Relaxed crystal structures

SrPt2InGe (P4/nmm), relaxed in r2SCAN:
{"group": "P4/nmm", "origin": 2, "cell": {"a": 4.461, "c": 10.667}, "sites": [["Sr", "2c", 0.25, 0.25, 0.2353], ["Pt", "2a", 0.75, 0.25, 0], ["Pt", "2c", 0.25, 0.25, 0.654], ["In", "2b", 0.75, 0.25, 0.5], ["Ge", "2c", 0.25, 0.25, 0.8852]]}

ZrPt2In7 (I4/mmm), relaxed in r2SCAN:
{"group": "I4/mmm", "cell": {"a": 4.545, "c": 21.33}, "sites": [["Zr", "2a", 0, 0, 0], ["Pt", "4e", 0, 0, 0.1728], ["In", "2b", 0, 0, 0.5], ["In", "4d", 0, 0.5, 0.25], ["In", "8g", 0, 0.5, 0.1029]]}

ScPt2In7 (I4/mmm), relaxed in r2SCAN:
{"group": "I4/mmm", "cell": {"a": 4.551, "c": 21.379}, "sites": [["Sc", "2a", 0, 0, 0], ["Pt", "4e", 0, 0, 0.1729], ["In", "2b", 0, 0, 0.5], ["In", "4d", 0, 0.5, 0.25], ["In", "8g", 0, 0.5, 0.1026]]}

DyPt2In (P63/mmc), relaxed in r2SCAN:
{"group": "P6_3/mmc", "cell": {"a": 4.54, "c": 8.992}, "sites": [["Dy", "2c", "1/3", "2/3", 0.25], ["Pt", "4f", "1/3", "2/3", 0.5915], ["In", "2a", 0, 0, 0]]}

DyPt2In (P63/mmc), relaxed in PBEsol:
{"group": "P6_3/mmc", "cell": {"a": 4.523, "c": 8.873}, "sites": [["Dy", "2c", "1/3", "2/3", 0.25], ["Pt", "4f", "1/3", "2/3", 0.5909], ["In", "2a", 0, 0, 0]]}

Tb3Pt2In3 (P-62m), relaxed in r2SCAN:
{"group": "P-62m", "cell": {"a": 7.676, "c": 3.662}, "sites": [["Tb", "3f", 0.4209, 0, 0], ["Pt", "2d", "1/3", "2/3", 0.5], ["In", "3g", 0.7688, 0, 0.5]]}

Sr3Pt4In4 (Immm), relaxed in r2SCAN:
{"group": "Immm", "cell": {"a": 4.37, "b": 7.893, "c": 15.084}, "sites": [["Sr", "2a", 0, 0, 0], ["Sr", "4j", 0.5, 0, 0.3843], ["Pt", "4h", 0, 0.2018, 0.5], ["Pt", "4i", 0, 0, 0.2206], ["In", "8l", 0, 0.3021, 0.3264]]}
